Relaxed structures from a DFT study of these cases:
- the reaction Hf(HCOO)2* + F* + HCOOH(g) → Hf(HCOO)3* + HF(g) at a top Hf atom (originally bonded to 6 F) on amorphous HfF4
- the reaction Hf(HCOO)3* + F* → Hf vacancy + HfF(HCOO)3(g) at a top Hf atom (originally bonded to 6 F) on amorphous HfF4
- the reaction Hf* + 4 F* → Hf vacancy + HfF4(g) at a top Hf atom (originally bonded to 6 F) on amorphous HfF4
- the reaction Hf* + 4 F* + 3 HCOOH(g) → Hf vacancy + HfF(HCOO)3(g) + 3 HF(g) at a top Hf atom (originally bonded to 6 F) on amorphous HfF4
- a top Hf atom (originally bonded to 6 F) carrying 2 HCOO (the surface has 2 F fewer) on amorphous HfF4
- a top Hf atom (originally bonded to 6 F) carrying 3 HCOO (the surface has 3 F fewer) on amorphous HfF4

They can include metastable forms and reference structures, such as a clean host or a free molecule. Learned potentials proposed many of the starting structures, and made any amorphous part.

A slab (C3F81H3Hf21O6), relaxed in r2SCAN+rVV10 with the first 41 atoms held:
114
Lattice="11.8 0 0 0 11.8 0 0 0 30" pbc="T T F"
F 5.717 9.584 6
F 1.492 7.548 6.907
F 9.397 2.659 7.144
F 1.214 11.111 7.293
F 5.964 4.958 7.647
F 2.848 3.16 7.697
F 9.274 11.02 7.718
F 5.382 11.571 7.737
F 3.58 6.214 7.822
F 3.494 8.928 7.803
Hf 5.394 9.531 7.841
F 5.854 7.575 8.051
F 11.416 1.073 8.326
F 5.754 2.096 8.572
F 0.294 3.442 8.555
F 7.288 9.639 8.612
F 8.407 6.707 8.658
Hf 2.073 7.484 8.687
Hf 10.201 2.698 8.822
F 10.072 4.825 8.817
F 11.653 7.276 8.796
F 3.118 0.094 8.944
F 1.584 5.478 9.087
Hf 5.205 5.897 9.073
Hf 1.021 11.507 9.11
F 1.482 9.423 9.271
Hf 2.189 3.504 9.42
Hf 8.826 10.73 9.517
Hf 5.036 0.693 9.615
F 9.318 0.978 9.594
F 9.474 8.8 9.646
Hf 9.971 6.732 9.745
F 4.931 10.3 9.732
F 11.016 10.793 9.744
F 8.427 3.249 9.844
F 3.878 7.447 9.807
F 1.375 1.622 9.867
F 7.02 11.754 9.894
F 3.743 4.77 10.005
F 3.712 2.307 10.123
F 6.196 4.356 10.172
F 6.211 6.861 10.584
F 10.878 2.764 10.857
F 1.597 7.359 10.87
F 10.92 5.33 10.983
F 1.751 11.216 11.111
F 6.03 1.941 11.163
F 1.316 3.811 11.305
F 8.683 6.629 11.342
F 11.021 7.781 11.275
F 7.416 8.928 11.445
F 4.197 0.209 11.486
Hf 7.349 3.414 11.559
F 9.013 11.044 11.588
F 8.41 1.659 12.032
F 11.287 0.379 12.065
F 9.159 4.094 12.198
F 6.87 5.189 12.438
Hf 7.032 7.321 12.44
Hf 11.366 3.968 12.462
F 2.26 9.223 12.481
Hf 0.728 7.777 12.672
F 0.603 5.724 12.823
Hf 2.909 11.114 12.775
F 11.508 9.568 12.911
F 4.659 10.016 12.86
F 2.405 1.338 12.995
F 5.126 6.989 12.992
Hf 9.697 0.472 13.106
F 10.548 2.362 13.413
F 3.97 4.453 13.353
F 6.766 2.949 13.508
F 2.528 6.948 13.457
F 1.146 3.376 13.742
F 10.739 7.294 13.699
F 4.635 1.439 13.806
F 8.322 6.813 13.949
F 6.773 8.814 13.882
F 6.588 11.534 13.925
F 9.487 10.459 14.022
F 1.301 11.091 14.016
F 10.512 4.756 14.166
Hf 3.094 2.81 14.329
F 8.402 1.239 14.62
F 11.006 0.326 14.749
Hf 3.925 6.24 14.746
F 0.945 8.531 14.651
F 3.616 10.96 14.762
Hf 5.481 10.058 14.872
Hf 6.408 1.628 15.046
F 4.368 8.366 14.962
Hf 11.476 10.146 15.009
F 5.72 5.77 15.217
Hf 9.901 6.334 15.341
F 2.803 4.564 15.397
F 4.893 3.001 15.489
O 0.289 6.198 15.684
F 2.441 1.842 15.798
O 8.508 4.741 15.785
O 10.199 8.43 15.881
F 5.543 0.077 16.043
F 6.44 9.481 16.405
F 3.302 6.716 16.472
C 7.875 5.478 16.6
F 0.716 10.341 16.564
O 9.861 10.439 16.613
F 7.076 2.247 16.687
O 8.227 6.692 16.699
C 9.545 9.253 16.669
C 0.103 5.831 16.875
H 7.07 5.069 17.214
O 10.704 5.741 17.285
H 8.758 8.855 17.311
H 0.949 5.6 17.53

A slab (C3F81H3Hf21O6), relaxed in r2SCAN+rVV10 with the first 41 atoms held:
114
Lattice="11.8 0 0 0 11.8 0 0 0 30" pbc="T T F"
F 5.717 9.584 6
F 1.492 7.548 6.907
F 9.397 2.659 7.144
F 1.214 11.111 7.293
F 5.964 4.958 7.647
F 2.848 3.16 7.697
F 9.274 11.02 7.718
F 5.382 11.571 7.737
F 3.58 6.214 7.822
F 3.494 8.928 7.803
Hf 5.394 9.531 7.841
F 5.854 7.575 8.051
F 11.416 1.073 8.326
F 5.754 2.096 8.572
F 0.294 3.442 8.555
F 7.288 9.639 8.612
F 8.407 6.707 8.658
Hf 2.073 7.484 8.687
Hf 10.201 2.698 8.822
F 10.072 4.825 8.817
F 11.653 7.276 8.796
F 3.118 0.094 8.944
F 1.584 5.478 9.087
Hf 5.205 5.897 9.073
Hf 1.021 11.507 9.11
F 1.482 9.423 9.271
Hf 2.189 3.504 9.42
Hf 8.826 10.73 9.517
Hf 5.036 0.693 9.615
F 9.318 0.978 9.594
F 9.474 8.8 9.646
Hf 9.971 6.732 9.745
F 4.931 10.3 9.732
F 11.016 10.793 9.744
F 8.427 3.249 9.844
F 3.878 7.447 9.807
F 1.375 1.622 9.867
F 7.02 11.754 9.894
F 3.743 4.77 10.005
F 3.712 2.307 10.123
F 6.196 4.356 10.172
F 6.263 6.852 10.54
F 10.877 2.764 10.858
F 1.617 7.367 10.886
F 10.919 5.322 10.981
F 1.738 11.218 11.119
F 6.028 1.934 11.166
F 1.32 3.797 11.309
F 8.666 6.632 11.324
F 11.032 7.767 11.295
F 4.175 0.233 11.485
Hf 7.355 3.404 11.543
F 7.394 8.903 11.529
F 9.013 11.042 11.588
F 8.416 1.653 12.028
F 11.287 0.377 12.07
F 9.162 4.092 12.214
F 6.867 5.176 12.384
Hf 11.363 3.975 12.46
Hf 6.972 7.283 12.483
F 2.277 9.231 12.508
F 4.93 7.172 12.656
Hf 0.749 7.787 12.683
F 0.626 5.721 12.798
Hf 2.89 11.142 12.782
F 11.516 9.568 12.918
F 4.646 10.075 12.873
F 2.424 1.378 13.024
Hf 9.696 0.472 13.108
F 4.171 4.481 13.279
F 10.556 2.364 13.415
F 6.788 2.953 13.497
F 2.5 6.945 13.566
F 1.156 3.391 13.741
F 4.642 1.489 13.837
F 10.838 7.288 13.758
F 8.464 6.932 13.859
F 6.695 8.805 13.927
F 9.488 10.455 14.02
F 1.28 11.121 14.015
F 6.581 11.542 13.957
F 10.55 4.763 14.193
Hf 3.121 2.9 14.302
F 6.128 6.244 14.469
Hf 4.147 6.28 14.515
F 8.398 1.251 14.627
F 0.963 8.57 14.68
F 10.989 0.331 14.76
F 3.586 10.996 14.78
F 4.271 8.384 14.91
Hf 5.44 10.086 14.886
Hf 11.466 10.148 15.019
Hf 6.416 1.662 15.054
F 2.814 4.741 15.189
Hf 9.872 6.34 15.33
F 4.946 3.143 15.437
O 8.346 4.806 15.611
F 2.521 2.004 15.828
O 0.233 6.245 15.868
O 10.186 8.429 15.907
F 5.527 0.123 16.051
C 7.711 5.557 16.409
F 4.34 6.304 16.4
F 6.297 9.476 16.462
O 8.164 6.725 16.617
F 0.691 10.388 16.578
O 9.828 10.446 16.606
F 7.063 2.283 16.701
C 9.509 9.261 16.664
H 6.804 5.212 16.913
C 11.75 5.652 16.943
O 10.525 5.468 17.223
H 8.7 8.872 17.284
H 0.737 5.301 17.619

A slab (C3F81H3Hf21O6), relaxed in r2SCAN+rVV10 with the first 41 atoms held:
114
Lattice="11.8 0 0 0 11.8 0 0 0 30" pbc="T T F"
F 5.717 9.584 6
F 1.492 7.548 6.907
F 9.397 2.659 7.144
F 1.214 11.111 7.293
F 5.964 4.958 7.647
F 2.848 3.16 7.697
F 9.274 11.02 7.718
F 5.382 11.571 7.737
F 3.58 6.214 7.822
F 3.494 8.928 7.803
Hf 5.394 9.531 7.841
F 5.854 7.575 8.051
F 11.416 1.073 8.326
F 5.754 2.096 8.572
F 0.294 3.442 8.555
F 7.288 9.639 8.612
F 8.407 6.707 8.658
Hf 2.073 7.484 8.687
Hf 10.201 2.698 8.822
F 10.072 4.825 8.817
F 11.653 7.276 8.796
F 3.118 0.094 8.944
F 1.584 5.478 9.087
Hf 5.205 5.897 9.073
Hf 1.021 11.507 9.11
F 1.482 9.423 9.271
Hf 2.189 3.504 9.42
Hf 8.826 10.73 9.517
Hf 5.036 0.693 9.615
F 9.318 0.978 9.594
F 9.474 8.8 9.646
Hf 9.971 6.732 9.745
F 4.931 10.3 9.732
F 11.016 10.793 9.744
F 8.427 3.249 9.844
F 3.878 7.447 9.807
F 1.375 1.622 9.867
F 7.02 11.754 9.894
F 3.743 4.77 10.005
F 3.712 2.307 10.123
F 6.196 4.356 10.172
F 6.192 6.83 10.634
F 10.881 2.769 10.863
F 1.638 7.4 10.883
F 10.9 5.329 10.972
F 6.027 1.901 11.078
F 1.763 11.207 11.138
F 1.301 3.834 11.307
F 11.047 7.759 11.294
F 4.155 0.234 11.436
F 8.677 6.613 11.357
F 7.412 8.885 11.505
Hf 7.311 3.377 11.565
F 9.029 11.024 11.598
F 8.42 1.641 11.976
F 11.312 0.39 12.086
F 9.125 4.057 12.181
Hf 11.344 4.005 12.456
F 6.868 5.121 12.512
Hf 7.031 7.276 12.492
F 2.313 9.293 12.574
Hf 0.796 7.818 12.667
F 2.191 1.465 12.813
F 0.59 5.772 12.797
F 11.57 9.606 12.842
Hf 2.926 11.253 12.83
F 4.722 10.179 12.888
F 5.132 6.89 13.047
Hf 9.694 0.513 13.07
F 6.528 2.645 13.348
F 10.547 2.392 13.412
F 3.887 4.385 13.356
F 2.524 6.96 13.507
F 4.224 1.038 13.815
F 1.083 3.47 13.787
F 10.815 7.379 13.762
F 6.736 8.775 13.926
F 8.359 6.784 13.997
F 9.525 10.484 14.045
F 1.258 11.234 14.038
F 10.404 4.867 14.083
F 6.659 11.517 14.095
Hf 2.984 2.725 14.292
F 8.465 1.272 14.572
F 0.958 8.622 14.714
F 10.933 0.376 14.792
Hf 3.912 6.149 14.785
F 3.411 10.582 14.818
Hf 5.387 10.035 14.908
Hf 11.476 10.203 14.903
F 4.46 8.234 15.035
Hf 6.483 1.557 15.187
F 4.818 2.739 15.411
F 5.657 5.68 15.37
Hf 9.961 6.426 15.39
O 7.433 3.493 15.533
F 2.87 4.436 15.472
F 2.208 1.777 15.714
O 0.256 6.011 15.709
O 10.161 8.709 15.803
F 5.221 0.073 15.949
O 8.983 4.881 16.266
C 8.307 3.811 16.352
F 3.103 6.701 16.416
C 9.064 8.679 16.503
F 6.4 9.61 16.462
O 8.478 7.596 16.584
F 0.218 10.525 16.677
F 7.232 1.27 16.907
C 0.191 6.286 16.95
H 8.697 9.585 16.99
H 8.527 3.159 17.206
O 10.87 6.633 17.41
H 1.086 6.224 17.574

A slab (C3F81H3Hf21O6), relaxed in r2SCAN+rVV10 with the first 41 atoms held:
114
Lattice="11.8 0 0 0 11.8 0 0 0 30" pbc="T T F"
F 5.717 9.584 6
F 1.492 7.548 6.907
F 9.397 2.659 7.144
F 1.214 11.111 7.293
F 5.964 4.958 7.647
F 2.848 3.16 7.697
F 9.274 11.02 7.718
F 5.382 11.571 7.737
F 3.58 6.214 7.822
F 3.494 8.928 7.803
Hf 5.394 9.531 7.841
F 5.854 7.575 8.051
F 11.416 1.073 8.326
F 5.754 2.096 8.572
F 0.294 3.442 8.555
F 7.288 9.639 8.612
F 8.407 6.707 8.658
Hf 2.073 7.484 8.687
Hf 10.201 2.698 8.822
F 10.072 4.825 8.817
F 11.653 7.276 8.796
F 3.118 0.094 8.944
F 1.584 5.478 9.087
Hf 5.205 5.897 9.073
Hf 1.021 11.507 9.11
F 1.482 9.423 9.271
Hf 2.189 3.504 9.42
Hf 8.826 10.73 9.517
Hf 5.036 0.693 9.615
F 9.318 0.978 9.594
F 9.474 8.8 9.646
Hf 9.971 6.732 9.745
F 4.931 10.3 9.732
F 11.016 10.793 9.744
F 8.427 3.249 9.844
F 3.878 7.447 9.807
F 1.375 1.622 9.867
F 7.02 11.754 9.894
F 3.743 4.77 10.005
F 3.712 2.307 10.123
F 6.196 4.356 10.172
F 6.205 6.839 10.616
F 1.611 7.35 10.822
F 10.891 2.798 10.874
F 10.93 5.342 10.968
F 6.027 1.89 11.084
F 1.746 11.211 11.129
F 1.277 3.935 11.32
F 8.673 6.589 11.34
F 4.133 0.249 11.422
F 11.001 7.736 11.392
F 7.433 8.883 11.509
Hf 7.317 3.355 11.566
F 9.021 11.043 11.569
F 8.442 1.641 12.015
F 11.303 0.408 12.051
F 9.135 4.053 12.162
Hf 11.306 4.026 12.49
F 6.872 5.099 12.501
Hf 7.035 7.268 12.474
F 2.413 9.259 12.451
Hf 0.875 7.859 12.597
F 2.167 1.482 12.814
F 11.643 9.593 12.797
Hf 2.909 11.257 12.825
F 4.729 10.205 12.872
F 0.308 5.948 12.998
F 5.14 6.845 12.998
Hf 9.723 0.459 13.095
F 3.913 4.347 13.329
F 2.555 6.802 13.28
F 10.585 2.381 13.445
F 6.535 2.629 13.359
F 4.205 1.023 13.807
F 1.093 3.549 13.772
F 8.358 6.719 13.95
F 6.714 8.733 13.93
F 9.526 10.389 13.892
F 1.243 11.17 13.961
F 10.249 4.896 14.101
F 6.68 11.474 14.118
Hf 2.982 2.715 14.288
F 10.663 7.925 14.386
F 8.481 1.241 14.597
F 1.139 8.516 14.571
Hf 3.896 6.138 14.699
F 10.943 0.213 14.797
F 3.4 10.58 14.804
F 4.383 8.218 14.896
Hf 5.356 10.011 14.89
Hf 11.469 10.013 14.917
Hf 6.5 1.529 15.184
F 4.828 2.708 15.4
F 5.617 5.699 15.388
O 7.461 3.491 15.531
F 2.903 4.429 15.455
Hf 9.816 6.391 15.477
F 2.183 1.791 15.709
O 0.056 5.721 15.838
F 5.236 0.05 15.94
F 2.944 6.747 16.234
O 8.657 7.917 16.3
O 9.962 9.726 16.361
C 8.045 3.94 16.52
O 8.756 5.003 16.481
F 6.176 9.471 16.518
F 0.698 10.268 16.468
C 8.952 9.073 16.713
F 7.186 1.316 16.94
C 0.143 6.4 16.905
O 10.922 7.073 17.242
H 8.269 9.534 17.429
H 7.983 3.434 17.49
H 1.063 6.41 17.493

A slab (C3F81H3Hf21O6), relaxed in r2SCAN+rVV10 with the first 41 atoms held:
114
Lattice="11.8 0 0 0 11.8 0 0 0 30" pbc="T T F"
F 5.717 9.584 6
F 1.492 7.548 6.907
F 9.397 2.659 7.144
F 1.214 11.111 7.293
F 5.964 4.958 7.647
F 2.848 3.16 7.697
F 9.274 11.02 7.718
F 5.382 11.571 7.737
F 3.58 6.214 7.822
F 3.494 8.928 7.803
Hf 5.394 9.531 7.841
F 5.854 7.575 8.051
F 11.416 1.073 8.326
F 5.754 2.096 8.572
F 0.294 3.442 8.555
F 7.288 9.639 8.612
F 8.407 6.707 8.658
Hf 2.073 7.484 8.687
Hf 10.201 2.698 8.822
F 10.072 4.825 8.817
F 11.653 7.276 8.796
F 3.118 0.094 8.944
F 1.584 5.478 9.087
Hf 5.205 5.897 9.073
Hf 1.021 11.507 9.11
F 1.482 9.423 9.271
Hf 2.189 3.504 9.42
Hf 8.826 10.73 9.517
Hf 5.036 0.693 9.615
F 9.318 0.978 9.594
F 9.474 8.8 9.646
Hf 9.971 6.732 9.745
F 4.931 10.3 9.732
F 11.016 10.793 9.744
F 8.427 3.249 9.844
F 3.878 7.447 9.807
F 1.375 1.622 9.867
F 7.02 11.754 9.894
F 3.743 4.77 10.005
F 3.712 2.307 10.123
F 6.196 4.356 10.172
F 6.198 6.872 10.584
F 10.882 2.775 10.864
F 1.608 7.376 10.902
F 10.911 5.323 10.992
F 6.035 1.92 11.115
F 1.722 11.19 11.116
F 1.322 3.804 11.305
F 8.648 6.616 11.295
F 11.009 7.738 11.333
F 7.422 8.94 11.438
F 4.149 0.24 11.485
Hf 7.34 3.401 11.569
F 9.026 11.047 11.579
F 8.441 1.664 11.996
F 11.3 0.403 12.063
F 9.151 4.086 12.221
Hf 7.03 7.335 12.425
Hf 11.377 3.977 12.468
F 6.868 5.192 12.454
F 2.283 9.205 12.54
Hf 0.745 7.776 12.713
F 0.658 5.719 12.799
Hf 2.869 11.141 12.779
F 5.091 6.977 12.948
F 11.484 9.527 12.928
F 4.672 10.099 12.86
Hf 9.7 0.492 13.095
F 2.424 1.361 13.075
F 10.58 2.387 13.437
F 6.682 2.829 13.409
F 4.241 4.463 13.518
F 2.518 6.919 13.647
F 1.2 3.408 13.749
F 8.436 6.856 13.801
F 10.869 7.236 13.844
F 4.633 1.476 13.926
F 6.718 8.808 13.878
F 9.473 10.482 13.992
F 1.222 11.107 13.965
F 6.629 11.571 14.031
F 10.517 4.835 14.148
Hf 3.127 2.834 14.42
F 8.452 1.268 14.599
Hf 4.073 6.253 14.725
F 0.931 8.546 14.713
F 10.987 0.339 14.757
F 3.484 10.87 14.753
F 4.309 8.374 14.931
Hf 5.417 10.124 14.863
Hf 11.432 10.153 15.022
Hf 6.474 1.679 15.199
O 6.156 6.226 15.19
F 2.804 4.673 15.346
Hf 9.797 6.339 15.385
O 7.575 3.534 15.639
F 4.92 3.008 15.667
O 9.969 8.516 15.794
F 2.439 1.91 15.885
F 5.314 0.061 15.984
C 6.719 6.607 16.265
C 8.586 3.584 16.379
O 9.375 4.567 16.411
O 7.957 6.75 16.397
F 6.327 9.425 16.395
F 11.336 6.397 16.472
F 3.891 6.52 16.591
C 9.4 9.361 16.605
F 0.673 10.392 16.566
O 9.822 10.518 16.602
F 7.134 1.351 16.951
H 8.813 2.747 17.046
H 6.085 6.828 17.129
H 8.577 9.023 17.237

A slab (C3F81H3Hf21O6), relaxed in r2SCAN+rVV10 with the first 41 atoms held:
114
Lattice="11.8 0 0 0 11.8 0 0 0 30" pbc="T T F"
F 5.717 9.584 6
F 1.492 7.548 6.907
F 9.397 2.659 7.144
F 1.214 11.111 7.293
F 5.964 4.958 7.647
F 2.848 3.16 7.697
F 9.274 11.02 7.718
F 5.382 11.571 7.737
F 3.58 6.214 7.822
F 3.494 8.928 7.803
Hf 5.394 9.531 7.841
F 5.854 7.575 8.051
F 11.416 1.073 8.326
F 5.754 2.096 8.572
F 0.294 3.442 8.555
F 7.288 9.639 8.612
F 8.407 6.707 8.658
Hf 2.073 7.484 8.687
Hf 10.201 2.698 8.822
F 10.072 4.825 8.817
F 11.653 7.276 8.796
F 3.118 0.094 8.944
F 1.584 5.478 9.087
Hf 5.205 5.897 9.073
Hf 1.021 11.507 9.11
F 1.482 9.423 9.271
Hf 2.189 3.504 9.42
Hf 8.826 10.73 9.517
Hf 5.036 0.693 9.615
F 9.318 0.978 9.594
F 9.474 8.8 9.646
Hf 9.971 6.732 9.745
F 4.931 10.3 9.732
F 11.016 10.793 9.744
F 8.427 3.249 9.844
F 3.878 7.447 9.807
F 1.375 1.622 9.867
F 7.02 11.754 9.894
F 3.743 4.77 10.005
F 3.712 2.307 10.123
F 6.196 4.356 10.172
F 6.208 6.867 10.588
F 10.874 2.765 10.875
F 1.639 7.358 10.876
F 10.897 5.316 10.996
F 6.031 1.914 11.116
F 1.699 11.2 11.127
F 1.313 3.789 11.304
F 8.658 6.631 11.308
F 11.048 7.732 11.283
F 4.12 0.25 11.481
F 7.421 8.938 11.453
Hf 7.333 3.404 11.566
F 9.03 11.05 11.59
F 8.431 1.658 11.994
F 11.3 0.389 12.129
F 9.14 4.067 12.213
Hf 7.034 7.334 12.444
Hf 11.364 3.985 12.48
F 6.877 5.196 12.461
F 2.299 9.209 12.516
Hf 0.779 7.754 12.669
F 0.687 5.708 12.767
F 11.516 9.526 12.825
Hf 2.856 11.148 12.786
F 5.087 6.986 12.928
F 4.664 10.135 12.86
Hf 9.673 0.505 13.109
F 2.395 1.352 13.107
F 6.679 2.829 13.405
F 10.574 2.384 13.463
F 4.226 4.472 13.515
F 2.53 6.918 13.615
F 10.884 7.272 13.749
F 1.192 3.423 13.763
F 8.468 6.885 13.819
F 4.622 1.503 13.92
F 6.706 8.822 13.887
F 9.45 10.453 14.01
F 1.203 11.078 14.011
F 6.636 11.592 14.045
F 10.482 4.911 14.084
Hf 3.117 2.851 14.428
F 8.451 1.294 14.606
Hf 4.078 6.275 14.724
F 0.969 8.578 14.675
F 10.907 0.277 14.816
F 3.477 10.894 14.76
F 4.28 8.4 14.888
Hf 5.412 10.144 14.871
Hf 11.369 10.067 14.894
Hf 6.465 1.706 15.208
O 6.142 6.276 15.172
F 2.83 4.681 15.371
Hf 9.846 6.46 15.399
O 7.547 3.574 15.633
F 10.118 8.575 15.618
F 4.91 3.018 15.681
F 2.424 1.935 15.898
F 5.306 0.101 15.985
O 0.115 6.199 15.987
C 6.726 6.689 16.237
C 8.615 3.632 16.285
O 9.377 4.635 16.285
O 7.952 6.853 16.346
F 6.22 9.433 16.433
F 3.84 6.588 16.58
F 0.145 10.331 16.665
F 7.176 1.367 16.939
H 8.919 2.78 16.903
H 6.096 6.912 17.103
C 11.657 6.494 17.2
O 10.473 6.785 17.502
H 0.656 6.49 17.948
